Relaxed structures: amorphous SiO2/HfO2 with an oxide layer of 50% Ba and 50% Sm

Each slab has the added oxide between SiO2 below and HfO2 above. Learned potentials melted, quenched and relaxed it. DFT then relaxed only its middle, for up to 12 steps.

A slab (Ba4Hf24O106Si24Sm4), relaxed in r2SCAN:
162
Lattice="10.5 0 0 0 10.5 0 0 0 29" pbc="T T F"
O 7.79 6.24 5.028
O 10.41 6.859 5.019
O 4.939 6.402 5.08
O 6.233 4.165 5.254
O 9.533 4.225 5.359
O 2.525 7.428 5.403
O 0.733 9.463 5.39
O 2.498 0.951 5.569
Si 6.339 5.727 5.584
Si 9.263 5.832 5.611
O 10.414 1.648 5.675
O 7.831 2.153 5.65
Si 0.988 7.881 5.739
O 5.089 1.95 5.812
Si 1.001 0.464 6.016
Si 6.422 2.822 6.121
Si 9.294 2.764 6.084
Si 3.802 6.824 6.196
Si 3.625 1.691 6.48
O 2.949 3.075 6.967
O 3.467 5.588 7.229
O 6.349 5.993 7.19
O 9.305 6.053 7.235
O 4.55 7.909 7.161
O 0.857 7.606 7.341
O 0.977 0.293 7.622
O 1.061 4.887 7.578
O 3.947 0.714 7.714
O 9.174 3.035 7.708
O 6.599 3.22 7.708
O 7.126 8.416 7.665
Si 2.572 4.368 7.841
Si 5.906 7.375 7.896
Si 0.24 6.236 7.971
O 9.079 9.995 8.354
O 6.504 0.295 8.459
Si 7.905 3.385 8.685
Si 7.565 9.588 8.684
Si 0.097 10.253 8.882
Si 4.989 0.743 9.053
Sm 2.983 8.601 9.244
O 2.847 4.293 9.373
O 7.81 4.842 9.379
O 0.11 6.381 9.543
O 5.515 7.342 9.477
O 0.875 9.066 9.574
O 4.986 2.211 9.788
O 0.084 0.974 9.906
O 8.101 2.352 9.975
O 4.357 10.128 10.015
O 7.459 8.945 10.187
O 2.455 7.109 10.671
Si 6.41 7.851 10.833
O 1.908 2.47 10.93
Si 2.409 3.978 10.888
Si 0.978 6.558 10.928
Si 7.477 4.941 10.978
Si 0.845 1.325 11.287
Si 4.976 2.943 11.287
O 6.216 4.008 11.33
O 7.254 6.499 11.322
O 1.211 4.937 11.384
Si 8.572 2.465 11.558
O 3.802 4.063 11.65
O 8.701 4.123 11.738
O 1.565 0.178 12.125
O 10.035 1.946 12.054
O 0.058 7.104 12.105
O 5.595 8.369 12.07
O 4.814 1.87 12.418
O 7.535 1.647 12.482
Sm 3.805 10.447 13.186
Ba 10.145 9.368 13.308
Sm 10.415 5.178 13.483
Si 7.157 1.014 13.978
O 8.179 5.423 14.014
O 1.969 5.685 14.137
Ba 6.178 7.192 14.295
O 3.569 8.382 14.304
O 8.063 10.238 14.322
O 5.667 0.497 14.406
O 10.002 3.209 14.578
O 2.813 1.338 14.675
O 7.316 2.304 15.034
Ba 4.684 3.003 15.139
Hf 2.422 7.144 15.241
Hf 8.355 4.092 15.428
O 0.605 8.059 15.567
Sm 1.017 1.965 15.678
O 10.481 0.045 15.889
O 9.932 5.337 16.083
O 6.695 5.071 16.191
O 3.566 6.119 16.488
Si 0.207 9.181 16.698
Ba 6.994 0.125 16.944
O 4.748 1.62 17.53
O 9.3 8.812 17.501
O 1.807 1.379 17.701
O 8.567 3.724 17.701
O 1.56 3.924 17.716
O 1.579 9.194 17.683
O 4.817 9.335 17.689
Hf 10.305 5.102 17.959
Hf 3.37 0.267 18.121
O 5.007 4.321 18.102
Hf 6.913 5.197 18.128
Hf 3.139 5.285 18.236
O 1.245 6.443 18.404
O 6.464 7.09 18.43
O 8.8 6.204 18.813
O 6.915 1.609 19.142
O 10.224 1.502 19.34
Hf 5.114 2.652 19.307
O 3.566 6.9 19.348
Hf 8.589 8.115 19.29
Hf 5.123 8.253 19.301
Hf 1.505 2.542 19.356
Hf 1.719 8.09 19.407
Hf 8.619 2.588 19.461
O 3.398 1.483 19.711
O 10.367 4.015 19.82
O 6.932 9.207 19.827
O 3.294 9.387 19.819
O 3.205 3.994 19.863
O 6.882 4.068 19.873
O 10.376 8.841 19.904
O 1.605 2.811 21.503
O 5.103 2.81 21.503
O 8.604 2.81 21.505
O 1.602 8.06 21.505
O 5.104 8.06 21.507
O 8.604 8.061 21.507
O 1.605 0.086 21.699
O 5.107 0.085 21.699
O 8.604 0.084 21.704
O 1.608 5.336 21.697
O 5.104 5.335 21.7
O 8.605 5.334 21.703
Hf 3.355 4.221 21.988
Hf 6.853 4.222 21.988
Hf 10.356 4.222 21.988
Hf 3.355 9.473 21.988
Hf 6.854 9.471 21.993
Hf 10.355 9.471 21.991
Hf 1.606 1.558 23.086
Hf 5.106 1.556 23.087
Hf 8.605 1.557 23.088
Hf 1.606 6.806 23.087
Hf 5.104 6.806 23.089
Hf 8.606 6.806 23.089
O 3.356 0.409 23.513
O 6.854 0.409 23.518
O 10.355 0.409 23.514
O 3.355 2.849 23.46
O 6.851 2.848 23.459
O 10.355 2.848 23.457
O 3.356 5.659 23.515
O 6.853 5.66 23.513
O 10.358 5.656 23.512
O 3.351 8.1 23.458
O 6.854 8.099 23.464
O 10.355 8.096 23.461

A slab (Ba4Hf24O106Si24Sm4), relaxed in r2SCAN:
162
Lattice="10.5 0 0 0 10.5 0 0 0 30" pbc="T T F"
O 7.074 5.351 5.48
O 8.519 3.264 5.551
O 4.987 6.878 5.64
O 9.658 9.838 5.671
O 0.181 1.954 5.819
O 0.359 4.674 5.832
O 10.15 7.222 5.843
O 5.812 2.971 5.918
O 2.232 6.563 5.91
O 7.643 7.976 5.921
O 3.707 4.437 5.955
Si 7.146 3.866 6.148
Si 6.57 6.749 6.13
Si 9.993 3.36 6.242
Si 3.713 6.039 6.303
Si 9.18 8.419 6.347
Si 0.732 6.16 6.411
Si 0.029 0.477 6.471
O 3.584 1.677 6.563
Si 4.358 3.107 6.652
O 1.559 10.446 6.679
Si 2.772 0.63 7.522
O 6.54 6.491 7.719
O 7.267 3.893 7.773
O 9.779 0.637 7.915
O 9.819 3.483 7.854
O 3.912 6.239 7.907
O 0.684 6.24 8.041
O 9.44 8.628 7.966
O 3.672 9.899 8.123
O 4.418 3.445 8.222
O 2.139 1.494 8.75
Si 8.556 4.02 8.728
Si 5.299 6.483 8.731
Si 9.726 9.904 8.992
O 8.817 5.601 9.051
Si 5.472 3.729 9.336
Si 10.42 5.975 9.43
O 5.118 7.928 9.387
Si 3.787 8.871 9.366
O 0.678 9.728 9.624
O 2.496 7.946 9.693
O 5.58 5.245 9.767
O 8.392 3.22 10.079
O 8.608 10.193 10.107
O 0.6 4.744 10.208
O 5.969 2.601 10.291
O 0.043 7.286 10.412
Si 1.204 8.463 10.568
O 3.905 9.877 10.593
Sm 2.099 0.935 11.059
Si 7.343 2.86 11.262
O 6.295 10.236 11.328
Si 7.881 10.422 11.583
Si 1.045 4.366 11.754
O 1.456 9.218 11.92
Si 4.793 10.228 11.932
O 7.914 1.556 11.962
O 1.213 2.759 11.956
O 2.509 5.08 12.033
O 6.982 4.142 12.124
O 4.036 1.058 12.346
O 5.863 6.584 12.597
O 8.504 9.546 12.719
O 10.438 4.814 12.811
Ba 8.837 6.856 12.845
O 4.717 9.022 12.998
Si 6.16 5.066 13.242
O 4.693 4.401 13.431
Si 3.241 5.178 13.515
Si 5.014 7.571 13.665
O 3.585 6.76 13.848
Sm 0.559 3.072 14.45
O 7.154 5.307 14.428
O 2.29 4.59 14.646
O 5.823 7.814 15.005
O 1.37 1.177 15.109
O 9.367 7.196 15.164
Ba 9.563 9.932 15.202
O 9.047 2.209 15.345
Ba 6.01 0.094 15.813
Ba 1.149 6.588 16.186
Sm 7.48 6.735 16.27
O 3.76 10.105 16.523
O 0.043 3.932 16.595
Si 9.064 3.145 16.651
O 7.678 9.025 16.72
Hf 2.096 0.482 16.808
O 7.773 4.104 16.849
O 0.856 9.384 16.813
O 9.188 2.387 18.13
O 2.357 2.225 18.174
O 6.067 7.533 18.331
O 2.108 7.544 18.421
O 9.355 7.587 18.428
O 5.699 2.441 18.493
O 2.284 4.834 18.506
O 5.99 10.263 18.515
O 5.668 4.929 18.595
Sm 4.104 8.872 18.593
O 9.34 10.193 18.647
Hf 0.543 3.733 18.793
O 9.308 4.844 18.817
Hf 7.616 8.94 18.768
O 2.166 10.197 18.758
Hf 4.026 3.636 18.932
Hf 7.376 3.726 18.875
Hf 0.497 8.883 18.895
Hf 5.795 1.029 20.073
Hf 9.264 1.029 20.111
O 0.507 2.208 20.101
Hf 2.291 6.299 20.075
Hf 5.831 6.365 20.074
Hf 9.3 6.357 20.137
Hf 2.289 1.064 20.171
O 7.584 2.216 20.224
O 4.064 7.346 20.243
O 3.968 2.236 20.337
O 7.587 7.489 20.33
O 0.54 7.452 20.401
O 0.646 4.893 20.525
O 3.973 4.859 20.546
O 7.448 4.946 20.539
O 4.087 10.239 20.52
O 0.504 10.195 20.603
O 7.551 10.212 20.555
O 2.286 0.833 22.225
O 5.791 0.83 22.224
O 9.288 0.833 22.228
O 2.285 6.084 22.227
O 5.79 6.081 22.222
O 9.291 6.082 22.222
O 2.289 3.555 22.421
O 5.789 3.553 22.415
O 9.29 3.553 22.424
O 2.288 8.806 22.424
O 5.79 8.802 22.418
O 9.288 8.805 22.419
Hf 0.539 4.67 22.71
Hf 4.039 4.669 22.706
Hf 7.54 4.668 22.704
Hf 0.537 9.92 22.71
Hf 4.04 9.918 22.707
Hf 7.539 9.92 22.709
Hf 2.289 2.082 23.81
Hf 5.789 2.083 23.808
Hf 9.288 2.082 23.814
Hf 2.288 7.332 23.812
Hf 5.789 7.331 23.808
Hf 9.288 7.331 23.808
O 0.538 0.788 24.185
O 4.038 0.786 24.179
O 7.539 0.787 24.184
O 0.539 3.23 24.238
O 4.04 3.228 24.233
O 7.535 3.23 24.235
O 0.536 6.037 24.185
O 4.041 6.035 24.18
O 7.54 6.037 24.178
O 0.536 8.48 24.236
O 4.04 8.477 24.234
O 7.537 8.479 24.235

A slab (Ba4Hf24O106Si24Sm4), relaxed in r2SCAN:
162
Lattice="10.5 0 0 0 10.5 0 0 0 29" pbc="T T F"
O 1.726 0.815 5.032
O 8.563 4.352 5.085
O 4.494 1.259 5.231
O 8.873 7.211 5.165
O 9.904 9.843 5.153
O 7.326 1.817 5.356
O 9.898 2.016 5.39
O 2.766 3.223 5.413
O 5.592 3.574 5.637
Si 0.227 0.651 5.694
Si 2.967 1.622 5.724
Si 8.208 5.837 5.741
O 6.58 5.995 5.694
Si 8.563 2.838 5.771
Si 5.797 2.002 5.899
O 1.761 5.754 5.918
Si 9.53 8.482 5.981
Si 2.728 4.519 6.367
Si 5.654 4.928 6.502
O 0.451 7.987 6.535
O 4.114 5.325 6.628
Si 1.43 6.865 7.069
O 8.553 8.902 7.194
O 0.432 0.506 7.31
O 2.876 1.287 7.318
O 8.64 5.703 7.312
O 8.455 3.114 7.385
O 5.712 1.647 7.47
O 2.737 7.598 7.699
O 2.188 3.916 7.782
O 6.353 4.644 7.949
Si 7.969 4.474 8.159
Si 1.719 0.686 8.293
O 0.811 6.047 8.321
O 6.681 10.021 8.612
Si 8.082 9.222 8.691
Si 1.273 4.605 8.903
O 2.484 9.902 8.883
Si 6.008 0.97 8.966
O 10.436 3.761 9.193
Si 2.491 8.331 9.21
O 7.822 7.796 9.416
O 9.38 9.901 9.431
O 1.395 1.609 9.544
O 6.922 2.138 9.628
O 8.182 4.659 9.732
O 1.023 8.259 10.046
O 3.783 7.813 10.051
O 4.927 0.717 10.219
O 2.116 4.622 10.29
Si 9.481 4.012 10.477
Si 10.27 9.21 10.622
Ba 5.253 4.892 10.746
Si 1.422 1.306 11.124
Si 7.673 7.716 11.056
Si 7.374 2.166 11.216
O 8.949 2.694 11.199
O 6.221 8.507 11.226
O 0.496 10.478 11.438
Si 4.665 8.072 11.463
O 9.147 8.417 11.513
O 10.338 4.903 11.555
O 2.885 1.109 11.738
O 7.466 6.284 11.672
Si 4.387 0.457 11.796
O 7.502 0.715 11.826
O 0.968 2.668 11.831
Si 1.387 4.256 11.758
O 6.591 3.275 12.069
O 3.942 9.39 12.059
O 4.525 6.782 12.371
O 2.365 4.712 12.859
O 5.031 0.865 13.204
Sm 8.584 1.043 13.731
Ba 8.238 4.971 13.665
O 9.891 9.827 14.125
O 9.633 2.881 14.312
O 7.36 9.189 14.331
Ba 1.88 10.241 14.315
O 9.344 7.212 14.538
Ba 3.399 5.993 14.569
Si 8.858 8.753 14.785
Sm 5.755 10.486 15.213
O 1.088 5.032 15.395
O 1.687 7.814 15.492
O 1.549 1.914 15.618
O 7.427 1.377 15.745
Hf 0.172 3.311 15.911
Hf 0.127 6.624 16.045
O 9.12 4.881 16.28
O 3.813 10.235 16.331
O 8.972 8.939 16.388
Sm 2.718 1.524 17.512
Sm 2.781 8.462 17.533
O 4.144 6.499 17.576
Hf 7.849 1.506 17.716
O 4.132 3.484 17.68
O 1.35 10.183 17.707
O 6.615 10.163 17.666
O 9.604 2.603 17.767
O 6.931 3.394 17.811
O 1.48 3.584 17.755
O 1.435 6.496 17.788
O 6.905 6.845 17.829
O 9.416 6.884 17.795
Hf 8.089 5.157 18.01
Hf 8.189 8.618 18.195
Hf 2.962 5.013 18.264
O 9.05 0.09 18.557
O 4.384 1.39 19.207
O 4.397 8.626 19.171
Hf 0.293 3.326 19.328
Hf 5.468 3.273 19.264
Hf 5.45 6.801 19.269
O 9.532 4.938 19.409
Hf 0.222 6.757 19.404
Hf 0.326 10.119 19.364
Hf 5.518 10.262 19.385
O 1.256 1.52 19.73
O 6.899 1.552 19.698
O 4.306 5.042 19.731
O 9.576 8.442 19.665
O 6.805 5.058 19.768
O 1.583 8.42 19.763
O 6.839 8.527 19.842
O 1.573 4.982 19.868
O 0.408 3.255 21.461
O 5.658 3.255 21.467
O 0.406 6.756 21.462
O 5.656 6.757 21.467
O 0.406 10.254 21.462
O 5.655 10.256 21.468
O 2.937 3.256 21.66
O 8.185 3.256 21.664
O 2.935 6.755 21.661
O 8.183 6.759 21.665
O 2.934 10.256 21.661
O 8.183 10.257 21.665
Hf 1.823 1.506 21.945
Hf 1.824 5.004 21.946
Hf 1.822 8.505 21.946
Hf 7.072 1.507 21.953
Hf 7.074 5.006 21.951
Hf 7.07 8.507 21.954
Hf 9.661 3.255 23.049
Hf 9.659 6.756 23.049
Hf 9.659 10.255 23.049
Hf 4.409 3.254 23.051
Hf 4.407 6.754 23.051
Hf 4.406 10.255 23.052
O 0.454 1.506 23.416
O 5.703 1.505 23.424
O 0.455 5.003 23.416
O 5.703 5.005 23.421
O 0.454 8.506 23.419
O 5.702 8.505 23.426
O 3.262 1.506 23.474
O 8.514 1.507 23.477
O 3.263 5.005 23.475
O 8.515 5.008 23.476
O 3.261 8.505 23.473
O 8.514 8.508 23.478

A slab (Ba4Hf24O106Si24Sm4), relaxed in r2SCAN:
162
Lattice="10.5 0 0 0 10.5 0 0 0 29" pbc="T T F"
O 9.453 1.031 5.087
O 2.692 1.472 5.1
O 0.976 9.902 5.079
O 3.265 4.152 5.322
O 4.354 6.725 5.345
O 9.105 8.671 5.286
O 3.424 9.337 5.272
O 8.498 3.562 5.469
Si 9.963 10.041 5.599
O 0.69 3.065 5.718
Si 2.359 10.477 5.694
Si 2.338 2.895 5.85
O 5.934 4.643 5.757
O 8.193 6.123 5.813
Si 9.647 2.476 5.882
Si 4.397 5.188 5.96
Si 4.208 8.184 6.092
Si 7.524 4.675 6.197
Si 8.807 7.499 6.419
O 5.645 8.907 6.371
O 9.979 10.101 7.221
O 2.252 0.192 7.327
O 10.143 7.243 7.282
O 9.347 2.107 7.445
O 2.799 2.696 7.406
O 3.351 7.867 7.445
O 3.961 5.355 7.529
O 7.769 8.031 7.526
O 7.481 0.161 7.573
Si 6.704 9.219 7.556
O 7.533 4.379 7.784
Si 9.003 0.622 8.002
Si 2.952 1.328 8.271
Si 3.072 6.487 8.281
O 1.5 6.109 8.414
O 4.458 0.77 8.535
Si 0.053 6.787 8.749
O 6.837 1.952 8.829
O 6.154 9.585 9.126
Si 7.399 3.436 9.151
Si 5.827 0.735 9.339
O 9.725 5.587 9.411
O 9.312 0.22 9.552
O 2.236 1.611 9.688
O 3.773 6.729 9.708
O 10.107 8.056 9.668
O 8.842 3.282 9.88
O 6.333 3.937 10.306
O 0.987 3.791 10.396
Si 10.112 9.55 10.392
Si 9.957 4.341 10.469
O 1.199 9.833 10.469
O 3.764 3.451 10.608
O 5.487 1.327 10.823
Si 2.246 2.812 10.81
Si 3.665 7.463 11.125
Si 5.238 2.994 11.165
O 3.712 9.144 11.163
Ba 8.097 7.121 11.615
O 2.076 7.488 11.598
Si 2.096 9.166 11.636
O 9.472 9.316 11.84
O 9.489 4.883 11.886
O 4.867 6.868 12.005
O 2.127 2.399 12.352
O 5.462 2.982 12.725
O 1.848 9.852 13.035
Ba 4.276 0.476 13.318
Ba 7.784 3.908 13.522
Si 5.096 6.992 13.662
O 6.274 8.186 13.749
O 5.883 5.679 14.107
O 8.796 7.255 14.171
Sm 10.386 9.376 14.18
O 3.74 7.568 14.279
Sm 1.828 3.425 14.402
Si 7.531 8.047 14.814
O 8.068 9.577 14.965
O 10.27 3.684 15.132
O 2.866 5.168 15.15
O 3.535 2.267 15.324
O 0.898 7.78 15.323
O 7.812 2.291 15.468
O 0.287 0.291 15.821
O 4.751 0.034 15.879
Hf 2.618 6.944 15.94
Ba 5.148 4.463 16.223
O 7.229 7.346 16.258
Sm 6.979 0.401 16.407
Si 4 1.306 16.549
Hf 9.242 3.013 16.639
Sm 9.74 6.852 16.635
O 4.422 7.229 16.88
O 1.142 5.846 17.192
O 8.535 4.778 17.294
O 5.284 2.001 17.368
O 2.739 1.226 17.588
O 9.616 8.953 17.703
Hf 0.62 10.417 17.698
O 2.117 8.961 17.795
O 0.008 1.981 17.921
Hf 5.998 7.494 17.993
O 7.893 1.837 18.091
O 6.88 9.316 18.127
O 3.193 5.188 18.431
O 6.164 5.492 18.586
O 9.867 6.491 19.01
Hf 1.127 5.375 19.111
Hf 6.106 1.838 19.321
Hf 8.296 5.274 19.333
Hf 8.467 9.145 19.407
Hf 3.05 1.874 19.541
O 9.923 3.975 19.526
Hf 3.056 8.784 19.506
O 9.935 0.107 19.564
O 4.621 0.539 19.557
Hf 9.242 2.004 19.627
O 4.646 7.503 19.566
O 4.693 3.26 19.748
Hf 4.471 5.32 19.771
O 7.506 7.276 19.85
O 2.063 0.129 20.012
O 1.964 3.574 20.049
O 1.954 7.136 20.027
O 7.406 0.36 20.106
O 7.4 3.438 20.055
O 3.32 1.905 21.661
O 8.571 1.904 21.662
O 3.32 5.399 21.659
O 8.569 5.401 21.663
O 3.318 8.904 21.656
O 8.568 8.902 21.661
O 0.792 1.908 21.857
O 6.042 1.9 21.85
O 0.79 5.403 21.855
O 6.041 5.397 21.855
O 0.79 8.904 21.857
O 6.04 8.898 21.853
Hf 1.906 0.155 22.143
Hf 7.157 0.15 22.143
Hf 7.16 3.649 22.143
Hf 1.909 3.655 22.145
Hf 7.155 7.149 22.144
Hf 1.904 7.153 22.14
Hf 4.574 1.899 23.244
Hf 9.823 1.904 23.248
Hf 4.571 5.396 23.244
Hf 9.822 5.401 23.247
Hf 4.569 8.898 23.241
Hf 9.819 8.902 23.247
O 3.276 0.15 23.616
O 8.525 0.153 23.619
O 3.279 3.653 23.62
O 8.528 3.652 23.62
O 3.275 7.154 23.612
O 8.524 7.155 23.619
O 5.718 0.149 23.666
O 0.467 0.154 23.668
O 5.721 3.646 23.669
O 0.471 3.655 23.673
O 5.716 7.147 23.668
O 0.467 7.151 23.669

A slab (Ba4Hf24O106Si24Sm4), relaxed in r2SCAN:
162
Lattice="10.5 0 0 0 10.5 0 0 0 30" pbc="T T F"
O 9.097 1.572 5.424
O 8.231 4.339 5.513
O 7.171 6.848 5.514
O 8.261 9.441 5.57
O 0.413 10.182 5.814
Si 9.341 0.075 6.075
Si 8.939 3.014 6.216
O 5.529 4.785 6.185
Si 7.1 5.345 6.195
Si 7.196 8.347 6.202
O 5.653 8.899 6.22
O 3.192 10.084 6.165
O 5.599 0.946 6.399
O 2.897 3.779 6.638
O 10.487 3.394 6.727
Si 4.717 10.113 6.785
Si 1.708 10.411 6.797
O 1.726 1.472 7.236
O 7.702 2.66 7.24
Si 4.393 4.19 7.243
Si 1.526 3.075 7.301
Si 6.295 1.896 7.537
O 9.164 0.213 7.693
O 7.702 8.119 7.732
O 7.541 5.536 7.754
O 5.116 2.912 7.939
O 1.435 9.415 8.053
O 4.487 10.1 8.394
O 4.138 5.215 8.476
O 6.744 0.899 8.728
Si 7.386 6.855 8.698
O 1.603 3.578 8.834
Si 8.28 0.438 9.013
O 5.848 6.997 9.197
Si 4.641 6.086 9.688
Si 1.463 9.543 9.71
O 8.813 1.729 9.838
O 3.436 7.122 9.868
Si 0.83 4.052 10.135
O 9.73 4.103 10.051
O 8.017 7.26 10.136
O 8.243 9.742 10.114
Si 4.496 10.155 10.051
O 1.035 8.046 10.319
O 2.959 9.744 10.32
O 1.318 5.536 10.392
O 0.392 10.418 10.472
O 5.705 9.158 10.562
Si 8.696 3.051 10.74
O 7.29 3.861 10.7
Si 2.093 6.884 10.695
Si 7.231 8.636 10.768
O 4.639 1.014 10.985
O 5.029 5.203 10.978
O 1.275 3.015 11.268
Si 6.204 4.389 11.804
Sm 9.952 9.102 12.089
O 2.594 6.842 12.204
O 9.078 2.738 12.282
O 7.614 8.477 12.319
Si 4.591 1.779 12.446
O 5.607 3.025 12.431
Si 1.698 3.11 12.803
O 3.169 2.462 12.888
O 6.752 5.361 12.951
O 1.444 4.639 13.32
O 0.274 7.136 13.326
O 9.518 0.286 13.384
Si 1.681 6.311 13.428
O 4.467 8.755 13.517
Si 9.601 1.873 13.598
O 5.044 0.835 13.681
O 0.74 2.21 13.749
Sm 6.132 7.393 13.769
Si 4.553 9.986 14.541
Ba 9.139 5.293 14.709
O 2.579 6.441 14.714
O 8.924 2.525 14.892
O 3.228 10.279 15.383
O 7.398 7.175 15.572
O 5.833 9.659 15.558
Ba 1.714 1.489 16.329
Ba 6.915 1.645 16.272
Ba 1.829 8.269 16.311
Sm 2.415 4.985 16.497
O 0.282 6.016 16.472
O 3.609 3.039 16.812
O 8.464 9.993 16.819
O 3.848 6.542 16.943
Hf 7.072 8.613 16.87
O 8.244 4.402 18.448
Sm 9.649 6.284 18.507
O 8.218 8.112 18.48
O 5.679 8.415 18.468
O 0.341 8.484 18.508
O 2.94 1.027 18.581
O 0.214 1.188 18.559
O 5.49 1.173 18.579
O 8.191 1.361 18.605
O 0.448 4.272 18.597
O 5.472 4.675 18.68
O 2.998 4.776 18.692
O 3.069 8.355 18.678
Hf 4.145 2.964 18.811
Hf 9.365 9.984 18.796
Hf 4.187 6.457 18.9
Hf 9.44 2.908 19.127
Hf 4.182 9.994 19.136
Hf 6.889 4.664 20.121
Hf 1.565 1.15 20.183
Hf 6.822 1.241 20.186
Hf 1.616 4.695 20.211
Hf 6.94 8.082 20.196
Hf 1.565 8.237 20.171
O 2.722 2.894 20.289
O 7.972 6.359 20.291
O 7.964 9.925 20.255
O 2.732 6.51 20.362
O 0.269 6.424 20.517
O 5.459 2.885 20.576
O 8.01 2.953 20.573
O 5.474 6.57 20.569
O 0.166 9.982 20.595
O 2.74 9.97 20.569
O 0.223 2.874 20.702
O 5.472 9.971 20.659
O 1.357 1.192 22.292
O 6.609 1.199 22.298
O 1.359 4.696 22.293
O 6.609 4.69 22.298
O 1.359 8.194 22.297
O 6.608 8.194 22.297
O 4.081 1.195 22.488
O 9.33 1.193 22.487
O 4.081 4.693 22.491
O 9.332 4.695 22.489
O 4.082 8.193 22.492
O 9.33 8.194 22.491
Hf 5.199 2.944 22.784
Hf 10.446 2.944 22.774
Hf 5.196 6.443 22.781
Hf 10.447 6.445 22.779
Hf 5.196 9.945 22.779
Hf 10.446 9.944 22.777
Hf 2.61 1.192 23.877
Hf 7.862 1.194 23.882
Hf 2.609 4.692 23.88
Hf 7.862 4.693 23.883
Hf 2.61 8.192 23.881
Hf 7.861 8.193 23.881
O 1.315 2.945 24.247
O 3.757 2.941 24.306
O 6.566 2.947 24.261
O 9.01 2.943 24.302
O 1.315 6.444 24.254
O 3.757 6.442 24.305
O 6.566 6.445 24.254
O 9.008 6.444 24.305
O 1.316 9.948 24.252
O 3.756 9.943 24.303
O 6.566 9.947 24.252
O 9.008 9.944 24.305

A slab (Ba4Hf24O106Si24Sm4), relaxed in r2SCAN:
162
Lattice="10.5 0 0 0 10.5 0 0 0 30" pbc="T T F"
O 8.393 4.509 5.391
O 8.244 7.063 5.38
O 7.973 9.884 5.465
O 0.347 5.81 5.602
O 7.394 2.097 5.733
O 5.726 4.216 5.865
O 3.001 4.612 5.894
Si 9.213 5.822 5.917
O 9.852 1.128 6.069
Si 8.248 0.815 6.241
Si 7.237 3.66 6.169
Si 8.273 8.459 6.222
O 0.649 3.451 6.312
Si 1.443 4.853 6.405
O 4.195 2.248 6.502
Si 4.308 3.884 6.589
O 9.821 8.393 6.659
Si 0.405 1.994 6.949
O 1.873 1.411 7.199
O 9.158 5.789 7.544
O 1.326 9.439 7.469
Si 3.43 1.327 7.589
O 7.431 8.527 7.637
O 3.8 10.243 7.694
O 7.784 0.582 7.795
O 7.485 3.846 7.782
O 1.698 5.361 7.936
Si 0.031 8.687 8.061
O 4.382 4.26 8.193
O 10.147 2.132 8.344
O 3.086 7.684 8.256
Si 2.68 9.255 8.316
Si 8.338 4.94 8.64
Si 7.905 9.722 8.676
Si 1.965 6.646 8.875
O 0.535 7.417 8.932
O 9.495 9.501 9.005
O 3.798 1.893 9.061
O 7.245 5.812 9.453
Si 4.344 3.417 9.613
O 9.206 4.101 9.744
Si 9.573 2.458 9.818
O 2.583 9.766 9.812
O 6.907 9.653 9.896
O 5.808 3.726 10.301
Sm 4.761 10.282 10.284
O 8.48 1.485 10.397
O 2.43 6.465 10.421
Si 6.312 5.278 10.684
O 3.282 3.504 10.835
O 4.907 6.025 10.829
O 0.283 2.497 10.937
Si 3.712 6.98 11.378
O 4.354 8.47 11.372
O 8.672 7.912 11.775
Sm 8.207 10.15 11.779
O 5.931 0.601 11.987
O 7.228 5.563 12.01
O 0.061 10.443 12.052
Si 0.426 1.468 12.225
Si 3.069 3.049 12.401
O 1.972 1.845 12.624
Ba 9.886 4.606 12.678
Si 7.775 7.001 12.784
O 3.209 6.928 12.897
O 4.463 2.534 13.034
O 2.498 4.406 13.081
Ba 0.708 8.039 13.053
O 9.709 2.1 13.247
Si 5.624 1.406 13.361
O 6.577 7.871 13.417
O 7.01 2.222 13.782
O 8.81 6.467 13.907
Sm 4.478 8.52 13.963
O 8.322 0.021 14.104
Si 8.467 1.599 14.254
O 5.15 0.308 14.438
Si 2.184 4.743 14.671
O 0.999 3.639 14.886
O 2.436 9.358 14.871
O 1.494 6.136 15.054
O 0.623 0.72 15.502
O 3.506 4.446 15.545
O 0.025 8.507 15.538
O 8.755 2.353 15.698
Ba 7.908 8.506 15.813
Si 1.113 9.683 15.767
O 5.036 7.981 16.116
Hf 0.39 2.52 16.368
Ba 4.01 0.145 16.731
O 5.481 2.595 16.995
O 2.36 2.444 17.224
Sm 0.847 6.624 17.229
O 8.607 0.232 17.289
Hf 3.996 3.887 17.346
Hf 7.429 1.954 17.373
O 10.409 4.346 17.442
O 1.421 9.627 17.39
O 5.648 5.152 17.855
Hf 4.967 7.185 17.893
O 3.105 5.946 18.018
O 0.123 1.663 18.26
O 9.742 8.064 18.251
O 6.328 0.603 18.355
O 6.771 7.895 18.419
Hf 10.115 10.146 18.419
O 7.936 3.295 18.734
O 3.746 8.571 18.657
Hf 1.877 1.979 19.228
O 3.523 0.78 19.318
O 3.099 3.644 19.318
Hf 9.802 4.307 19.396
O 0.757 5.66 19.548
O 8.359 5.819 19.482
Hf 6.541 4.883 19.626
Hf 8.285 7.968 19.671
Hf 5.394 1.165 19.894
Hf 2.851 5.556 20.05
O 4.982 6.245 20.101
O 8.978 9.976 20.061
O 5.635 3.166 20.236
O 1.212 10.372 20.164
Hf 3.094 9.237 20.298
O 0.593 3.006 20.411
O 2.112 7.382 20.709
O 5.202 9.895 20.7
O 7.219 7.457 21.345
O 9.632 8.222 21.536
O 9.105 4.356 21.662
O 3.934 4.811 21.858
Hf 10.359 10.341 21.932
O 3.952 1.432 22.017
O 6.565 1.43 21.966
O 9.272 1.534 21.995
O 6.463 4.877 21.976
O 4.002 8.281 21.982
O 1.18 4.904 22.2
Hf 0.511 6.9 22.183
Hf 5.442 3.158 22.353
Hf 5.548 6.691 22.383
O 1.252 1.245 22.525
Hf 0.11 3.102 22.46
O 1.274 8.849 22.73
Hf 5.349 10.371 22.696
Hf 8.123 8.113 23.055
O 6.147 8.639 23.185
Hf 8.034 4.805 23.378
O 9.427 6.537 23.391
Hf 7.902 1.491 23.531
Hf 2.728 4.907 23.503
O 8.862 10.012 23.494
Hf 2.968 8.254 23.64
Hf 2.827 1.627 23.664
O 4.075 3.228 23.893
O 6.796 3.244 23.861
O 4.153 6.519 23.902
O 6.997 6.479 23.881
O 1.698 6.662 23.944
O 9.271 3.161 24.013
O 1.597 3.237 24.065
O 3.529 10.209 24.088
O 6.286 0.548 24.271
